Crystal record: La3Pt2NiIn3 (P-62m)

The starting structure is a guess, made by putting other elements into another crystal's structure, and relaxing or resizing it with learned potentials.

Our DFT code relaxed the cell in r2SCAN, with our DFT code's soft PAW datasets, plane waves to 500 eV, Gaussian smearing of 0.1 eV. That geometry also served for the hybrid HSE06 (our DFT code). A copy was also relaxed with PBEsol (our DFT code) and the machine-learned potential PET-OMat-S.

Computing times, on virtual CPUs of a shared AMD EPYC server
Method | k-points | One run
r2SCAN (our DFT code) | 5×5×8 | 77 s on 1 CPU
r2SCAN (VASP) | 5×5×8 | not given
PBEsol (our DFT code) | 5×5×8 | 38 s on 1 CPU
OFR2 (VASP) | 5×5×8 | not given
r2SCAN+rVV10 (our DFT code) | 5×5×8 | 42 s on 1 CPU
HSE06 (our DFT code) | 5×5×8 | 60 s on 8 CPUs
HISS (our DFT code) | 5×5×8 | 67 s on 8 CPUs
PET-OMat-S | n/a | under 1 s on 1 CPU
PBEsol+DMFT (w2dynamics) | 8×6×6 | not given
One run is the wall time to compute the 9-atom cell from scratch, at fixed geometry with those k-points, plus any analysis of its bands, orbitals and charges, which differs between methods. DMFT's k-points and times are for primitive cells, which can have fewer atoms, and one run covers its bands and all the iterations of its loop.

The properties listed below are for a state with no moment on Ni. HSE06 tends to make a metal's bands too wide and its moments too large, so a GGA is often nearer to measurement. The density of states is a broadened average over interpolated bands, and can be 20% or more from the value at the Fermi level itself.

The crystal is hexagonal (P-62m). Its primitive cell in extended XYZ format, in Å:
9
Lattice="7.6875 0 0 -3.8437 6.6575 0 0 0 4.124" pbc="T T T"
Ni 0 0 0
In 5.886 0 2.062
In 0.901 1.56 2.062
In -2.943 5.098 2.062
La 3.194 0 0
La 2.247 3.892 0
La -1.597 2.766 0
Pt 0 4.438 2.062
Pt 3.844 2.219 2.062

Property | Method and value
Formation energy (eV/atom) | r2SCAN gives −0.930, PBEsol gives −0.830, PET-OMat-S gives −0.850
Volume per atom (Å³) | r2SCAN gives 23.45, PBEsol gives 22.63, PET-OMat-S gives 23.80
Bulk modulus (GPa) | PBEsol gives 91, PET-OMat-S gives 79
Density of states at E_F (states/eV per atom) | r2SCAN gives 0.77, HSE06 gives 0.67, PBEsol gives 0.79
Shear modulus (GPa) | PBEsol gives 27, PET-OMat-S gives 31
Debye temperature from elasticity (K) | PBEsol gives 195, PET-OMat-S gives 212
Highest phonon at Γ (cm⁻¹) | PBEsol gives 180, PET-OMat-S gives 167

It has no band gap in r2SCAN. It has none in HSE06 or HISS either. Dynamical mean-field theory (PBEsol+DMFT in w2dynamics; U = 8.5 eV and J = 0.93 eV on Ni d; no 4f states) describes the paramagnet at 600 K. Such results depend on U and J. The paramagnet is a Fermi liquid. It has a mass enhancement of 1.1 and no large unscreened d moment.

At 0 K, PBEsol finds no imaginary vibration at the zone centre.